Relaxed structures: Pnma Cr3C(011) on Cc Cu2SnS3(010)

2 cells of Cr3C(011) on 2 of Cu2SnS3(010), with [01-1] along [101]; the film is strained by +4.3% and −3.8% in the plane and +0.4% along its normal. The learned potential PET-MAD placed the film on the substrate, for up to three pairs of terminations. DFT then relaxed up to 6 Å on each side of the interface, with the rest of the substrate held and the rest of the film rigid, and the same atoms of each slab alone.

The interface (32 C, 96 Cr, 32 Cu, 48 S and 16 Sn atoms), relaxed in r2SCAN+rVV10:
224
Lattice="-4.3878 6.2501 0 -8.8374 -6.2501 0 0 0 51.2" pbc="T T F"
S -7.597 -0.4 6.711
S -0.985 -0.4 6.711
Cu -9.453 -0.398 7.697
Cu -2.84 -0.398 7.697
Sn -8.854 -6.187 8.791
Sn -6.629 0.063 8.791
S -8.769 -3.705 8.944
S -6.544 2.545 8.944
S -10.976 -0.795 9.11
S -4.363 -0.795 9.11
Cu -10.746 -2.948 9.599
Cu -8.521 3.302 9.599
S -7.689 -0.648 11.007
S -1.076 -0.648 11.007
Cu -9.883 -0.013 10.964
Cu -3.27 -0.013 10.964
Sn -7.655 -3.153 11.07
S -9.787 2.267 11.052
S -3.174 2.267 11.052
Sn -5.431 3.097 11.07
S -11.055 -0.787 12.752
S -4.442 -0.787 12.752
Cu -8.784 -6.192 12.896
Cu -10.978 -3.067 12.867
Cu -4.365 -3.067 12.867
Cu -6.559 0.058 12.896
S -8.861 -3.912 13.01
S -6.636 2.338 13.01
S -5.551 -3.786 14.713
Sn -9.836 -0.037 14.678
Sn -3.223 -0.037 14.678
S -3.326 2.465 14.713
Cu -7.748 -3.054 14.812
S -7.548 -0.773 14.774
Cu -5.523 3.196 14.812
S -5.324 5.477 14.774
Cu -8.861 -6.179 16.683
S -8.661 -3.898 16.721
Cu -6.636 0.071 16.683
S -6.436 2.352 16.721
Sn -10.948 -3.162 16.817
S -11.052 -0.66 16.782
S -4.439 -0.661 16.782
Sn -8.724 3.088 16.817
S -7.748 -0.787 18.485
S -1.136 -0.787 18.485
Cu -7.671 -3.067 18.599
Cu -9.865 0.058 18.628
Cu -3.253 0.058 18.628
Cu -5.447 3.183 18.599
S -5.554 -3.912 18.743
S -3.33 2.338 18.743
S -8.858 -3.785 20.446
Sn -13.142 -0.037 20.411
Sn -6.53 -0.037 20.411
S -6.633 2.465 20.446
Cu -11.054 -3.054 20.545
Cu -4.442 -3.054 20.545
S -10.855 -0.773 20.507
S -4.242 -0.773 20.507
Cu -9.942 0.071 22.416
Cu -3.33 0.071 22.416
Sn -7.642 -3.162 22.55
S -7.745 -0.661 22.515
S -1.133 -0.66 22.515
S -9.742 2.352 22.453
S -3.13 2.352 22.453
Sn -5.417 3.088 22.55
S -11.055 -0.787 24.218
S -4.442 -0.787 24.218
Cu -10.978 -3.067 24.332
Cu -4.365 -3.067 24.332
Cu -8.784 -6.192 24.361
Cu -6.559 0.058 24.361
S -8.842 -3.907 24.508
S -6.669 2.321 24.461
S -7.689 -0.804 26.138
S -3.32 2.303 26.05
Cu -5.394 3.207 26.127
S -5.489 -3.689 26.239
Sn -9.977 0.068 26.228
S -5.343 5.453 26.199
Sn -3.355 -0.234 26.307
Cu -7.707 -3.117 26.401
Cu -6.993 0.567 27.711
S -8.969 -4.21 28.158
Sn -4.181 -2.265 28.276
S -11.203 -1.037 28.253
S -6.314 2.559 28.261
Sn -2.51 2.723 28.387
Cu -4.542 5.931 28.374
Cu -7.3 -3.03 29.023
S -7.058 -0.795 29.527
S -10.27 1.546 29.543
S -2.042 -0.622 29.691
Cu -4.466 2.553 29.796
Cr -10.938 -0.38 30.54
Cr -9.393 -4.069 30.561
Cr -5.073 -1.065 30.618
Cr -6.751 2.401 30.558
C -9.606 -2.19 31.041
C -5.056 0.893 30.971
C -12.712 0.317 31.068
C -8.359 3.338 31.065
Cr -4.603 4.767 31.144
Cr -3.073 0.879 31.154
Cr -7.622 -2.078 31.318
Cr -9.062 1.478 31.36
Cr -7.134 -4.405 31.548
Cr -6.951 0.331 31.609
Cr -2.581 3.428 31.554
Cr -2.714 -1.468 31.695
Cr -5.126 2.47 32.182
Cr -5.289 -2.372 32.412
Cr -9.558 -0.735 32.376
Cr -0.827 0.805 32.455
Cr -12.023 -0.451 32.829
Cr -4.678 0.095 32.848
Cr -9.148 -3.075 32.872
Cr -7.618 2.67 32.916
C -2.663 -0.032 33.142
C -3.815 3.866 33.111
C -7.109 -3.156 33.172
C -8.202 0.715 33.2
Cr -2.826 1.988 33.444
Cr -7.252 -1.161 33.546
Cr -10.062 1.535 33.514
Cr -5.624 4.648 33.498
Cr -7.976 -4.752 34.266
Cr -10.87 -2.116 34.255
Cr -3.539 -1.59 34.286
Cr -6.411 1.028 34.252
C -9.867 -4.019 34.532
C -5.427 -0.876 34.525
C -10.919 -0.089 34.518
C -6.514 3.048 34.576
Cr -6.043 -2.798 34.938
Cr -8.916 -0.174 34.928
Cr -1.636 0.319 34.932
Cr -4.494 2.952 34.881
Cr -8.625 -2.484 35.377
Cr -4.181 0.659 35.364
Cr -8.364 2.36 35.371
Cr -3.928 5.507 35.369
Cr -6.739 -0.511 36.068
Cr -10.802 1.25 36.06
Cr -2.321 2.614 36.068
Cr -6.383 4.375 36.06
Cr -9.019 -4.672 36.512
Cr -4.6 -1.547 36.512
Cr -10.565 -1.069 36.533
Cr -6.146 2.057 36.533
C -5.228 -3.488 36.907
C -8.536 -1.166 36.925
C -0.81 -0.363 36.907
C -4.117 1.959 36.925
Cr -7.067 -2.739 37.203
Cr -2.648 0.386 37.203
Cr -8.627 0.835 37.205
Cr -4.208 3.96 37.205
Cr -12.245 -0.093 37.948
Cr -7.827 3.032 37.948
Cr -9.411 -2.763 37.952
Cr -4.992 0.362 37.952
C -7.941 -4.341 38.229
C -11.254 -2.021 38.242
C -3.522 -1.216 38.229
C -6.835 1.104 38.242
Cr -7.463 -0.833 38.64
Cr -10.302 1.813 38.623
Cr -3.044 2.292 38.64
Cr -5.884 4.938 38.623
Cr -5.319 -1.869 39.085
Cr -10.071 -0.506 39.094
Cr -0.9 1.256 39.085
Cr -5.652 2.619 39.094
Cr -7.835 -3.012 39.758
Cr -3.416 0.113 39.758
Cr -8.126 1.466 39.764
Cr -3.707 4.591 39.764
Cr -10.432 -2.692 40.244
Cr -6.014 0.433 40.244
Cr -7.586 -5.349 40.258
Cr -3.168 -2.224 40.258
C -6.636 -1.509 40.588
C -9.942 0.835 40.601
C -2.218 1.616 40.588
C -5.523 3.96 40.601
Cr -5.657 -3.411 40.939
Cr -8.487 -0.734 40.94
Cr -1.238 -0.286 40.939
Cr -4.068 2.391 40.94
Cr -9.272 -4.314 41.647
Cr -4.853 -1.189 41.647
Cr -10.839 -0.748 41.653
Cr -6.421 2.377 41.653
C -9.402 -2.324 42.002
C -12.664 0.046 42.01
C -4.984 0.801 42.002
C -8.245 3.171 42.01
Cr -7.348 -2.363 42.328
Cr -2.93 0.762 42.328
Cr -8.9 1.221 42.334
Cr -4.481 4.346 42.334
Cr -7.037 -4.741 42.924
Cr -2.619 -1.616 42.924
Cr -6.773 0.115 42.907
Cr -2.354 3.24 42.907
Cr -5.176 -2.693 43.493
Cr -9.319 -0.947 43.489
Cr -0.758 0.432 43.493
Cr -4.901 2.178 43.489
Cr -8.91 -3.323 43.888
Cr -11.87 -0.771 43.886
Cr -4.491 -0.198 43.888
Cr -7.452 2.354 43.886
C -6.961 -3.212 44.228
C -2.542 -0.087 44.228
C -8.23 0.557 44.225
C -3.812 3.682 44.225
Cr -7.115 -1.265 44.505
Cr -9.997 1.382 44.507
Cr -2.696 1.86 44.505
Cr -5.579 4.508 44.507

The strained slab of Pnma Cr3C(011) alone (32 C and 96 Cr atoms), relaxed in r2SCAN+rVV10:
128
Lattice="-4.3878 6.2501 0 -8.8374 -6.2501 0 0 0 26.88" pbc="T T F"
Cr -9.414 -4.148 6.501
Cr -4.995 -1.023 6.5
Cr -10.965 -0.569 6.5
Cr -6.546 2.556 6.5
C -9.612 -2.211 6.788
C -12.722 0.262 6.782
C -5.193 0.914 6.788
C -8.303 3.387 6.782
Cr -7.658 -2.117 7.144
Cr -3.24 1.008 7.144
Cr -9.048 1.574 7.139
Cr -4.63 4.699 7.139
Cr -7.244 -4.461 7.53
Cr -2.826 -1.336 7.53
Cr -6.994 0.393 7.529
Cr -2.575 3.518 7.529
Cr -5.353 -2.394 8.145
Cr -0.935 0.731 8.145
Cr -9.571 -0.699 8.155
Cr -5.152 2.426 8.155
Cr -9.204 -3.089 8.693
Cr -12.05 -0.419 8.691
Cr -4.785 0.037 8.693
Cr -7.631 2.706 8.691
C -7.146 -3.12 9.038
C -2.728 0.004 9.039
C -8.281 0.751 9.037
C -3.863 3.876 9.037
Cr -7.274 -1.129 9.364
Cr -10.107 1.548 9.364
Cr -2.855 1.996 9.364
Cr -5.688 4.673 9.364
Cr -8.034 -4.729 10.112
Cr -10.891 -2.074 10.115
Cr -3.615 -1.603 10.113
Cr -6.472 1.051 10.115
C -9.9 -3.961 10.425
C -5.481 -0.836 10.425
C -10.983 -0.058 10.41
C -6.564 3.067 10.41
Cr -6.077 -2.776 10.784
Cr -8.962 -0.148 10.782
Cr -1.658 0.349 10.784
Cr -4.543 2.977 10.782
Cr -8.644 -2.453 11.232
Cr -4.225 0.673 11.231
Cr -8.405 2.39 11.225
Cr -3.987 5.515 11.225
Cr -6.789 -0.485 11.931
Cr -10.852 1.275 11.923
Cr -2.37 2.64 11.931
Cr -6.433 4.4 11.923
Cr -9.069 -4.646 12.374
Cr -4.65 -1.521 12.374
Cr -10.615 -1.043 12.396
Cr -6.196 2.082 12.396
C -5.278 -3.462 12.77
C -8.586 -1.141 12.788
C -0.859 -0.337 12.77
C -4.167 1.984 12.788
Cr -7.116 -2.714 13.066
Cr -2.698 0.411 13.066
Cr -8.677 0.861 13.068
Cr -4.258 3.986 13.068
Cr -9.46 -2.737 13.815
Cr -12.295 -0.067 13.811
Cr -5.042 0.388 13.815
Cr -7.876 3.058 13.811
C -7.991 -4.315 14.092
C -11.303 -1.996 14.105
C -3.572 -1.19 14.092
C -6.884 1.13 14.105
Cr -7.512 -0.808 14.503
Cr -10.352 1.839 14.486
Cr -3.094 2.317 14.503
Cr -5.933 4.964 14.486
Cr -5.369 -1.843 14.948
Cr -0.95 1.282 14.948
Cr -10.121 -0.48 14.957
Cr -5.702 2.645 14.957
Cr -7.885 -2.987 15.621
Cr -3.466 0.138 15.621
Cr -8.176 1.492 15.627
Cr -3.757 4.617 15.627
Cr -7.636 -5.323 16.121
Cr -10.482 -2.666 16.107
Cr -3.217 -2.198 16.121
Cr -6.063 0.459 16.107
C -6.686 -1.483 16.451
C -9.991 0.861 16.464
C -2.267 1.642 16.451
C -5.573 3.986 16.464
Cr -5.707 -3.386 16.802
Cr -8.536 -0.709 16.803
Cr -1.288 -0.261 16.802
Cr -4.118 2.416 16.803
Cr -9.321 -4.288 17.51
Cr -4.903 -1.163 17.51
Cr -10.889 -0.722 17.516
Cr -6.47 2.403 17.516
C -9.452 -2.298 17.865
C -12.714 0.072 17.873
C -5.033 0.827 17.865
C -8.295 3.197 17.873
Cr -7.398 -2.337 18.191
Cr -2.979 0.788 18.191
Cr -8.949 1.247 18.197
Cr -4.531 4.372 18.197
Cr -7.087 -4.715 18.787
Cr -2.668 -1.59 18.787
Cr -6.823 0.14 18.77
Cr -2.404 3.265 18.77
Cr -5.226 -2.667 19.356
Cr -9.369 -0.921 19.352
Cr -0.807 0.458 19.356
Cr -4.95 2.204 19.352
Cr -11.92 -0.746 19.749
Cr -7.501 2.379 19.749
Cr -8.959 -3.297 19.751
Cr -4.541 -0.172 19.751
C -7.011 -3.186 20.091
C -2.592 -0.061 20.091
C -8.28 0.583 20.088
C -3.861 3.708 20.088
Cr -7.165 -1.239 20.368
Cr -10.047 1.408 20.37
Cr -2.746 1.886 20.368
Cr -5.628 4.533 20.37

The interface (32 C, 96 Cr, 32 Cu, 48 S and 16 Sn atoms), relaxed in r2SCAN+rVV10:
224
Lattice="-4.3878 6.2501 0 -8.8374 -6.2501 0 0 0 50.4" pbc="T T F"
S -8.677 -3.862 7.118
S -10.974 -0.594 7.061
S -4.362 -0.594 7.061
S -6.452 2.388 7.118
Sn -10.728 -2.849 7.738
Sn -4.116 -2.849 7.738
Cu -8.486 -5.966 7.793
Cu -6.261 0.284 7.793
S -7.777 -0.799 9.032
S -1.165 -0.799 9.032
Cu -7.728 -3.109 9.064
Cu -9.973 -0.039 9.057
Cu -3.36 -0.039 9.057
Cu -5.503 3.141 9.064
S -9.98 2.287 9.261
S -3.368 2.287 9.261
Sn -13.149 -0.056 10.942
Sn -6.536 -0.056 10.942
S -8.857 -3.797 10.985
Cu -11.063 -3.06 11.04
Cu -4.45 -3.06 11.04
S -10.859 -0.774 11.049
S -4.247 -0.774 11.049
S -6.633 2.453 10.985
Cu -9.942 0.071 12.946
Cu -3.33 0.071 12.946
S -7.745 -0.661 13.045
S -1.133 -0.66 13.045
S -9.742 2.352 12.984
S -3.13 2.352 12.984
Sn -7.642 -3.162 13.08
Sn -5.417 3.088 13.08
S -11.055 -0.787 14.748
S -4.442 -0.787 14.748
Cu -8.784 -6.192 14.892
Cu -10.978 -3.067 14.862
Cu -4.365 -3.067 14.862
Cu -6.559 0.058 14.892
S -8.861 -3.912 15.006
S -6.636 2.338 15.006
S -5.551 -3.786 16.709
Sn -9.836 -0.037 16.674
Sn -3.223 -0.037 16.674
S -3.326 2.465 16.709
Cu -7.748 -3.054 16.808
S -7.548 -0.773 16.77
Cu -5.523 3.196 16.808
S -5.324 5.477 16.77
Cu -8.861 -6.179 18.679
S -8.661 -3.898 18.717
Cu -6.636 0.071 18.679
S -6.436 2.352 18.717
Sn -10.948 -3.162 18.813
S -11.052 -0.66 18.778
S -4.439 -0.661 18.778
Sn -8.724 3.088 18.813
S -7.748 -0.787 20.481
S -1.136 -0.787 20.481
Cu -7.671 -3.067 20.595
Cu -9.865 0.058 20.625
Cu -3.253 0.058 20.625
Cu -5.447 3.183 20.595
S -5.554 -3.912 20.739
S -3.33 2.338 20.739
S -8.858 -3.785 22.442
Sn -13.142 -0.037 22.407
Sn -6.53 -0.037 22.407
S -6.633 2.465 22.442
Cu -11.054 -3.054 22.541
Cu -4.442 -3.054 22.541
S -10.855 -0.773 22.503
S -4.242 -0.773 22.503
Cu -3.285 0.162 24.339
Cu -9.927 0.081 24.384
S -9.749 2.331 24.427
Sn -7.637 -3.136 24.548
S -1.176 -0.707 24.484
S -7.761 -0.631 24.525
S -3.103 2.402 24.48
Sn -5.419 3.045 24.566
S -4.457 -0.801 26.021
S -11.007 -0.776 26.175
Cu -8.739 3.166 26.249
Cu -4.35 6.16 26.28
S -8.944 -4.046 26.359
Cu -11.014 -3.05 26.409
Cu -6.551 0.036 26.436
S -6.611 2.341 26.547
S -7.386 -1.135 28.238
Cu -8.377 -3.255 28.341
Sn -3.918 -0.425 28.304
Sn -10.574 0.216 28.334
S -9.45 2.616 28.384
Cu -6.061 3.523 28.401
S -5.123 5.703 28.399
S -2.912 2.701 28.516
Cr -8.379 -5.585 29.923
Cr -4.406 1.895 29.947
Cr -6.574 -2.466 29.995
Cr -3.924 -2.5 30.018
Cr -8.714 -1.184 30.002
Cr -2.138 0.782 30.03
Cr -8.043 1.343 30.048
Cr -3.593 4.432 30.047
C -7.059 -4.231 30.815
Cr -8.96 -3.474 30.792
C -10.547 -1.986 30.811
Cr -4.577 -0.363 30.809
C -6.164 1.121 30.756
Cr -6.176 3.171 30.824
C -2.636 -1.057 30.853
Cr -10.599 0.021 30.881
Cr -6.901 -0.541 31.524
Cr -2.464 2.602 31.525
Cr -9.627 2.173 31.552
Cr -5.22 5.332 31.556
C -5.405 -2.057 31.694
C -0.97 1.097 31.701
C -4.317 3.407 31.71
C -8.733 0.252 31.76
Cr -7.853 -5.302 32.344
Cr -4.87 1.492 32.317
Cr -3.428 -2.155 32.363
Cr -9.302 -1.665 32.364
Cr -7.22 -2.831 32.568
Cr -11.8 -1.389 32.567
Cr -2.805 0.312 32.555
Cr -7.388 1.719 32.572
Cr -5.295 -0.776 33.339
Cr -9.723 -3.906 33.36
Cr -9.962 0.588 33.382
Cr -5.525 3.715 33.373
Cr -5.009 -3.14 33.822
Cr -7.843 -0.469 33.812
Cr -0.594 -0.007 33.829
Cr -3.436 2.653 33.819
C -8.441 -2.434 34.19
C -11.774 -0.106 34.19
C -4.027 0.691 34.175
C -7.347 3.017 34.185
Cr -7.479 -4.326 34.524
Cr -10.315 -1.657 34.527
Cr -3.051 -1.196 34.516
Cr -5.894 1.472 34.514
Cr -6.678 -2.128 35.238
Cr -2.259 0.997 35.238
Cr -8.231 1.452 35.242
Cr -3.812 4.577 35.242
C -6.761 -0.126 35.519
C -10.074 2.194 35.532
C -2.343 2.999 35.519
C -5.655 5.319 35.532
Cr -9.154 -3.347 35.913
Cr -4.735 -0.222 35.913
Cr -10.702 0.256 35.93
Cr -6.283 3.381 35.93
Cr -8.922 -5.666 36.384
Cr -4.504 -2.541 36.384
Cr -8.558 -0.779 36.375
Cr -4.139 2.346 36.375
Cr -6.982 -3.689 37.067
Cr -11.045 -1.928 37.058
Cr -2.564 -0.564 37.067
Cr -6.626 1.197 37.058
Cr -6.389 -1.121 37.531
Cr -9.231 1.525 37.51
Cr -1.971 2.004 37.531
Cr -4.812 4.65 37.51
C -8.779 -4.344 37.923
C -4.361 -1.219 37.923
C -9.859 -0.416 37.906
C -5.44 2.71 37.906
Cr -8.87 -2.342 38.203
Cr -11.698 0.333 38.202
Cr -4.451 0.783 38.203
Cr -7.279 3.458 38.202
Cr -5.25 -2.804 38.903
Cr -8.071 -0.115 38.896
Cr -0.831 0.321 38.903
Cr -3.652 3.01 38.896
C -7.09 -2.024 39.263
C -2.671 1.101 39.263
C -8.177 1.885 39.258
C -3.759 5.01 39.258
Cr -7.727 -3.97 39.647
Cr -10.554 -1.289 39.64
Cr -3.308 -0.845 39.647
Cr -6.135 1.836 39.64
Cr -10.288 -3.661 40.112
Cr -5.869 -0.536 40.112
Cr -9.983 1.234 40.108
Cr -5.565 4.359 40.108
Cr -8.386 -1.642 40.799
Cr -12.517 0.112 40.801
Cr -3.967 1.483 40.799
Cr -8.098 3.237 40.801
Cr -7.761 0.84 41.142
Cr -3.342 3.965 41.142
Cr -6.251 -2.765 41.15
Cr -1.832 0.36 41.15
C -6.828 -4.687 41.708
C -10.182 -2.379 41.706
C -2.41 -1.562 41.708
C -5.763 0.746 41.706
Cr -8.732 -3.91 41.984
Cr -4.314 -0.785 41.984
Cr -10.267 -0.319 41.978
Cr -5.848 2.806 41.978
Cr -6.634 -0.945 42.681
Cr -9.334 1.816 42.676
Cr -2.215 2.18 42.681
Cr -4.915 4.941 42.676
C -5.137 -2.405 42.826
C -8.469 -0.08 42.822
C -0.718 0.72 42.826
C -4.05 3.046 42.822
Cr -8.909 -1.979 43.254
Cr -12.014 0.488 43.257
Cr -4.49 1.146 43.254
Cr -7.595 3.613 43.257
Cr -6.945 -3.268 43.36
Cr -11.467 -1.79 43.363
Cr -2.526 -0.143 43.36
Cr -7.049 1.336 43.363

The strained slab of Pnma Cr3C(011) alone (32 C and 96 Cr atoms), relaxed in r2SCAN+rVV10:
128
Lattice="-4.3878 6.2501 0 -8.8374 -6.2501 0 0 0 26.88" pbc="T T F"
Cr -8.655 -1.174 6.848
Cr -4.236 1.95 6.848
Cr -8.495 -5.738 6.852
Cr -4.076 -2.614 6.851
Cr -6.631 -2.463 6.902
Cr -2.213 0.661 6.902
Cr -7.938 1.292 6.9
Cr -3.52 4.418 6.9
C -7.083 -4.331 7.339
C -10.45 -2.034 7.338
C -2.664 -1.209 7.335
C -6.03 1.091 7.337
Cr -8.951 -3.522 7.474
Cr -4.531 -0.397 7.474
Cr -10.582 0.004 7.477
Cr -6.164 3.128 7.477
Cr -6.831 -0.509 8.197
Cr -9.7 2.139 8.201
Cr -2.413 2.615 8.197
Cr -5.282 5.264 8.201
C -5.388 -2.061 8.493
C -8.731 0.254 8.491
C -0.97 1.064 8.493
C -4.312 3.379 8.49
Cr -7.826 -5.275 9.044
Cr -3.406 -2.15 9.043
Cr -9.309 -1.65 9.037
Cr -4.891 1.475 9.037
Cr -7.218 -2.801 9.325
Cr -11.837 -1.392 9.325
Cr -2.799 0.326 9.327
Cr -7.418 1.733 9.325
Cr -9.71 -3.895 10.071
Cr -5.29 -0.77 10.071
Cr -9.968 0.593 10.076
Cr -5.55 3.719 10.075
Cr -5.015 -3.126 10.534
Cr -7.858 -0.457 10.53
Cr -0.597 -0.001 10.534
Cr -3.439 2.668 10.53
C -8.463 -2.415 10.916
C -11.778 -0.084 10.92
C -4.045 0.711 10.917
C -7.36 3.041 10.92
Cr -7.479 -4.312 11.241
Cr -10.326 -1.644 11.239
Cr -3.06 -1.187 11.241
Cr -5.908 1.481 11.239
Cr -6.68 -2.121 11.957
Cr -2.261 1.004 11.957
Cr -8.233 1.46 11.961
Cr -3.815 4.585 11.961
C -6.763 -0.119 12.238
C -2.345 3.006 12.238
C -10.076 2.201 12.251
C -5.657 5.326 12.251
Cr -9.156 -3.34 12.632
Cr -4.737 -0.215 12.632
Cr -10.704 0.264 12.649
Cr -6.285 3.389 12.649
Cr -8.925 -5.659 13.103
Cr -4.506 -2.534 13.103
Cr -8.56 -0.772 13.094
Cr -4.142 2.353 13.094
Cr -6.985 -3.681 13.786
Cr -11.047 -1.921 13.777
Cr -2.566 -0.556 13.786
Cr -6.628 1.204 13.777
Cr -9.233 1.533 14.229
Cr -4.814 4.658 14.229
Cr -6.392 -1.114 14.25
Cr -1.973 2.011 14.25
C -8.781 -4.337 14.642
C -4.363 -1.212 14.642
C -9.861 -0.408 14.625
C -5.443 2.717 14.625
Cr -8.872 -2.335 14.922
Cr -11.7 0.34 14.921
Cr -4.453 0.79 14.922
Cr -7.281 3.465 14.921
Cr -5.252 -2.796 15.622
Cr -8.073 -0.108 15.615
Cr -0.834 0.329 15.622
Cr -3.654 3.017 15.615
C -7.092 -2.016 15.981
C -2.673 1.109 15.981
C -8.18 1.892 15.977
C -3.761 5.018 15.977
Cr -7.729 -3.963 16.366
Cr -10.556 -1.282 16.359
Cr -3.31 -0.837 16.366
Cr -6.137 1.843 16.359
Cr -10.29 -3.654 16.831
Cr -5.871 -0.529 16.831
Cr -9.985 1.242 16.827
Cr -5.567 4.367 16.827
Cr -8.388 -1.635 17.518
Cr -12.519 0.119 17.52
Cr -3.969 1.49 17.518
Cr -8.101 3.244 17.52
Cr -6.253 -2.758 17.869
Cr -1.835 0.367 17.869
Cr -7.763 0.848 17.861
Cr -3.345 3.973 17.861
C -6.83 -4.68 18.427
C -10.184 -2.372 18.425
C -2.412 -1.555 18.427
C -5.765 0.753 18.425
Cr -8.734 -3.903 18.703
Cr -4.316 -0.778 18.703
Cr -10.269 -0.312 18.697
Cr -5.85 2.813 18.697
Cr -6.636 -0.937 19.4
Cr -9.336 1.823 19.395
Cr -2.217 2.188 19.4
Cr -4.918 4.948 19.395
C -5.139 -2.398 19.545
C -8.471 -0.072 19.541
C -0.72 0.727 19.545
C -4.052 3.053 19.541
Cr -8.911 -1.972 19.973
Cr -12.016 0.496 19.976
Cr -4.492 1.154 19.973
Cr -7.597 3.621 19.976
Cr -6.947 -3.261 20.079
Cr -11.469 -1.782 20.082
Cr -2.528 -0.136 20.079
Cr -7.051 1.343 20.082
